Relaxed structures: Cmcm VB(111) on Fm-3m CaF2(111)

5 cells of VB(111) on 7 of CaF2(111), with [3-1-2] along [1-21]; the film is strained by +3.4% and −1.4% in the plane and −0.2% along its normal. The learned potential PET-MAD placed the film on the substrate, for up to three pairs of terminations. DFT then relaxed up to 6 Å on each side of the interface, with the rest of the substrate held and the rest of the film rigid, and the same atoms of each slab alone.

The interface (60 B, 42 Ca, 84 F and 60 V atoms), relaxed in r2SCAN+rVV10:
246
Lattice="0 6.6465 0 -13.4308 -3.3233 0 0 0 43.2" pbc="T T F"
F -13.427 -3.321 6.548
F -11.508 0.002 6.548
F -7.67 0.002 6.548
F -3.833 0.002 6.548
F -9.589 3.325 6.548
F -5.752 3.325 6.548
F -1.914 3.325 6.548
Ca -11.51 -2.217 7.357
Ca -13.429 1.106 7.357
Ca -9.591 1.106 7.357
Ca -5.754 1.106 7.357
Ca -1.917 1.106 7.357
Ca -7.673 4.429 7.357
Ca -3.835 4.429 7.357
F -13.426 -1.108 8.147
F -9.589 -1.108 8.147
F -5.752 -1.108 8.147
F -11.508 2.216 8.147
F -7.67 2.216 8.147
F -3.833 2.216 8.147
F -1.914 5.539 8.147
F -11.512 -2.216 9.69
F -9.593 1.107 9.69
F -5.756 1.107 9.69
F -1.918 1.107 9.69
F -7.674 4.431 9.69
F -3.837 4.431 9.69
F 0 4.43 9.69
Ca -9.597 -1.108 10.473
Ca -5.76 -1.108 10.473
Ca -11.516 2.215 10.473
Ca -7.678 2.215 10.473
Ca -3.841 2.215 10.473
Ca -0.004 2.215 10.473
Ca -1.922 5.538 10.473
F -11.512 -0.002 11.262
F -7.675 -0.002 11.262
F -3.837 -0.002 11.262
F -9.593 3.322 11.262
F -5.756 3.322 11.262
F -1.919 3.322 11.262
F 0 6.645 11.262
F -9.593 -1.108 12.833
F -5.756 -1.108 12.833
F -11.512 2.216 12.833
F -7.675 2.216 12.833
F -3.837 2.216 12.833
F 0 2.215 12.833
F -1.919 5.539 12.833
Ca -11.512 0 13.616
Ca -7.675 0 13.616
Ca -3.837 0 13.616
Ca 0 0 13.616
Ca -9.593 3.323 13.616
Ca -5.756 3.323 13.616
Ca -1.919 3.323 13.616
F -11.512 -2.216 14.4
F -9.593 1.108 14.4
F -5.756 1.108 14.4
F -1.919 1.108 14.4
F -7.675 4.431 14.4
F -3.837 4.431 14.4
F 0 4.431 14.4
F -11.512 0 15.966
F -7.675 0 15.966
F -3.837 0 15.966
F 0 0 15.966
F -9.593 3.323 15.966
F -5.756 3.323 15.966
F -1.919 3.323 15.966
Ca -11.512 -2.216 16.75
Ca -9.593 1.108 16.75
Ca -5.756 1.108 16.75
Ca -1.919 1.108 16.75
Ca -7.675 4.431 16.75
Ca -3.837 4.431 16.75
Ca 0 4.431 16.75
F -9.593 -1.108 17.533
F -5.756 -1.108 17.533
F -11.512 2.216 17.533
F -7.675 2.216 17.533
F -3.837 2.216 17.533
F 0 2.215 17.533
F -1.919 5.539 17.533
F -11.45 -2.2 19.113
F -13.394 1.085 19.063
F -9.541 1.098 19.12
F -5.812 1.094 19.125
F -1.968 1.088 19.062
F -3.91 4.428 19.108
F -7.668 4.452 19.117
Ca -13.421 -1.113 19.772
Ca -1.958 5.52 19.796
Ca -9.57 -1.115 19.949
Ca -11.464 2.232 19.879
Ca -7.677 2.206 19.941
Ca -3.882 2.209 19.89
Ca -5.779 -1.118 19.952
F -1.932 3.281 20.515
F -0.018 6.603 20.481
F -3.905 0.031 20.684
F -11.437 0.063 20.693
F -9.497 3.333 20.746
F -5.836 3.316 20.758
F -7.681 -0.032 20.866
F -13.38 -1.151 21.954
F -1.997 5.473 22.016
F -3.874 2.329 22.231
F -11.471 2.456 22.189
F -9.699 -1.18 22.437
F -5.667 -1.185 22.425
F -7.685 2.146 22.481
Ca -0.113 6.586 22.747
Ca -1.792 3.228 22.814
Ca -11.649 -0.032 23
Ca -3.709 -0.049 23.049
Ca -7.68 -0.023 23.244
Ca -9.617 3.292 23.203
Ca -5.735 3.269 23.155
F -1.865 1.101 23.434
F -0.012 4.472 23.361
F -9.924 1.135 23.883
F -7.68 4.413 23.902
F -12.363 -1.982 24.021
F -5.506 1.061 23.95
F -3.13 4.475 24.082
B -3.1 -0.07 25.944
B -11.087 3.171 25.935
B -5.746 3.222 25.948
B -0.414 3.221 25.918
V -12.883 -2.149 25.958
B -8.405 -0.127 25.953
V -10.19 1.143 25.974
V -4.926 1.138 25.99
V -7.546 4.458 25.984
V -2.268 4.481 25.967
B -1.38 -0.179 26.444
B -12.108 -0.149 26.441
B -9.402 3.15 26.445
V -10.214 -1.422 26.51
B -6.738 -0.195 26.496
V -12.916 1.901 26.466
V -7.538 1.893 26.524
V -2.171 1.897 26.48
B -4.079 3.113 26.51
V -4.862 5.213 26.52
B -12.02 -1.404 27.848
B -1.276 5.244 27.843
B -6.645 -1.419 27.876
B -9.328 1.908 27.866
B -3.962 1.906 27.87
V -0.474 3.166 28.048
V -8.525 -0.172 28.066
V -3.159 -0.162 28.066
V -11.213 3.158 28.05
V -5.843 3.154 28.073
V -11.181 0.581 28.444
V -0.438 0.58 28.441
V -3.122 3.902 28.447
V -5.811 0.574 28.459
V -8.496 3.898 28.456
B -13.063 1.844 28.634
B -2.316 1.841 28.644
B -10.38 -1.484 28.651
B -7.693 1.836 28.663
B -5.005 5.161 28.662
B -12.951 0.605 29.91
B -7.58 0.599 29.926
B -2.204 0.604 29.916
B -10.267 3.926 29.918
B -4.892 3.923 29.924
V -12.148 -1.459 30.09
V -6.774 -1.464 30.101
V -9.462 1.861 30.096
V -4.084 1.86 30.096
V -1.398 5.187 30.086
V -9.434 -0.716 30.5
V -4.059 -0.713 30.502
V -12.118 2.609 30.492
V -6.747 2.607 30.505
V -1.372 2.611 30.495
B -11.301 0.549 30.679
B -5.928 0.549 30.679
B -0.556 0.549 30.679
B -8.614 3.872 30.679
B -3.242 3.872 30.679
B -11.2 -0.693 31.953
B -5.828 -0.693 31.953
B -8.514 2.63 31.953
B -3.142 2.63 31.953
B -0.456 5.953 31.953
V -13.076 0.567 32.129
V -7.704 0.567 32.129
V -2.332 0.567 32.129
V -10.39 3.89 32.129
V -5.018 3.89 32.129
V -13.041 -2.015 32.534
V -10.355 1.308 32.534
V -4.983 1.308 32.534
V -7.669 4.631 32.534
V -2.296 4.631 32.534
B -9.548 -0.754 32.707
B -4.176 -0.754 32.707
B -12.234 2.569 32.707
B -6.862 2.569 32.707
B -1.489 2.569 32.707
B -9.444 -1.986 33.985
B -12.13 1.337 33.985
B -6.757 1.337 33.985
B -1.385 1.337 33.985
B -4.071 4.66 33.985
V -11.326 -0.726 34.178
V -5.953 -0.726 34.178
V -8.639 2.597 34.178
V -3.267 2.597 34.178
V -0.581 5.92 34.178
V -8.593 0.014 34.553
V -3.221 0.014 34.553
V -11.279 3.337 34.553
V -5.907 3.337 34.553
V -0.535 3.337 34.553
B -13.166 -2.062 34.749
B -10.48 1.261 34.749
B -5.107 1.261 34.749
B -7.794 4.584 34.749
B -2.421 4.584 34.749
B -10.348 0.056 36.137
B -4.976 0.056 36.137
B -13.034 3.379 36.137
B -7.662 3.379 36.137
B -2.289 3.379 36.137
V -9.574 -2.017 36.157
V -12.26 1.306 36.157
V -6.888 1.306 36.157
V -1.516 1.306 36.157
V -4.202 4.63 36.157
V -12.238 -1.268 36.52
V -6.866 -1.268 36.52
V -9.552 2.055 36.52
V -4.18 2.055 36.52
V -1.494 5.378 36.52
B -8.652 0.006 36.73
B -3.279 0.006 36.73
B -11.338 3.329 36.73
B -5.965 3.329 36.73
B -0.593 3.329 36.73

The strained slab of Cmcm VB(111) alone (60 B and 60 V atoms), relaxed in r2SCAN+rVV10:
120
Lattice="0 6.6465 0 -13.4308 -3.3233 0 0 0 24" pbc="T T F"
B -8.472 -0.19 6.59
B -3.099 -0.19 6.59
B -11.158 3.133 6.59
B -5.786 3.133 6.59
B -0.413 3.133 6.59
V -12.957 -2.247 6.751
V -10.271 1.076 6.751
V -4.899 1.076 6.751
V -7.585 4.4 6.751
V -2.213 4.4 6.751
B -12.147 -0.245 7.146
B -6.775 -0.245 7.146
B -1.402 -0.245 7.146
B -9.461 3.078 7.146
B -4.088 3.078 7.146
V -10.256 -1.5 7.168
V -12.942 1.824 7.168
V -7.57 1.824 7.168
V -2.197 1.824 7.168
V -4.883 5.147 7.168
B -12.035 -1.466 8.555
B -6.662 -1.466 8.555
B -9.348 1.858 8.555
B -3.976 1.858 8.555
B -1.29 5.181 8.555
V -8.544 -0.217 8.753
V -3.172 -0.217 8.753
V -11.231 3.106 8.753
V -5.858 3.106 8.753
V -0.486 3.106 8.753
V -11.198 0.527 9.128
V -5.825 0.527 9.128
V -0.453 0.527 9.129
V -8.512 3.85 9.128
V -3.139 3.85 9.128
B -10.391 -1.537 9.331
B -13.077 1.786 9.331
B -7.705 1.786 9.331
B -2.332 1.786 9.331
B -5.019 5.11 9.331
B -12.969 0.551 10.605
B -7.596 0.551 10.605
B -2.224 0.551 10.606
B -10.283 3.874 10.606
B -4.91 3.874 10.605
V -12.159 -1.514 10.78
V -6.787 -1.514 10.78
V -9.473 1.809 10.78
V -4.101 1.809 10.78
V -1.415 5.132 10.78
V -9.45 -0.764 11.183
V -4.077 -0.764 11.183
V -12.136 2.559 11.183
V -6.764 2.559 11.183
V -1.391 2.559 11.183
B -11.316 0.498 11.364
B -5.944 0.498 11.364
B -0.572 0.498 11.364
B -8.63 3.822 11.364
B -3.258 3.822 11.364
B -11.216 -0.744 12.637
B -5.844 -0.744 12.637
B -8.53 2.579 12.637
B -3.158 2.579 12.637
B -0.472 5.902 12.637
V -13.092 0.516 12.813
V -7.72 0.516 12.813
V -2.347 0.516 12.813
V -10.406 3.84 12.813
V -5.034 3.84 12.813
V -13.057 -2.066 13.218
V -10.371 1.257 13.218
V -4.998 1.257 13.218
V -7.685 4.581 13.218
V -2.312 4.581 13.218
B -9.564 -0.805 13.392
B -4.191 -0.805 13.392
B -12.25 2.518 13.392
B -6.877 2.518 13.392
B -1.505 2.518 13.392
B -9.459 -2.037 14.67
B -12.145 1.286 14.67
B -6.773 1.286 14.67
B -1.401 1.286 14.67
B -4.087 4.609 14.67
V -11.341 -0.777 14.863
V -5.969 -0.777 14.863
V -8.655 2.546 14.863
V -3.283 2.546 14.863
V -0.597 5.87 14.863
V -8.609 -0.037 15.238
V -3.237 -0.037 15.238
V -11.295 3.287 15.238
V -5.923 3.287 15.238
V -0.55 3.287 15.238
B -13.182 -2.113 15.433
B -10.495 1.211 15.433
B -5.123 1.21 15.433
B -7.809 4.534 15.433
B -2.437 4.534 15.433
V -9.59 -2.067 16.842
B -10.364 0.005 16.822
B -4.991 0.005 16.822
V -12.276 1.256 16.842
V -6.904 1.256 16.842
V -1.531 1.256 16.842
B -13.05 3.328 16.822
B -7.678 3.328 16.822
B -2.305 3.328 16.822
V -4.218 4.579 16.842
V -12.254 -1.319 17.204
V -6.882 -1.319 17.204
V -9.568 2.004 17.204
V -4.196 2.004 17.204
V -1.51 5.328 17.204
B -8.667 -0.045 17.414
B -3.295 -0.045 17.414
B -11.354 3.279 17.414
B -5.981 3.279 17.414
B -0.609 3.279 17.414
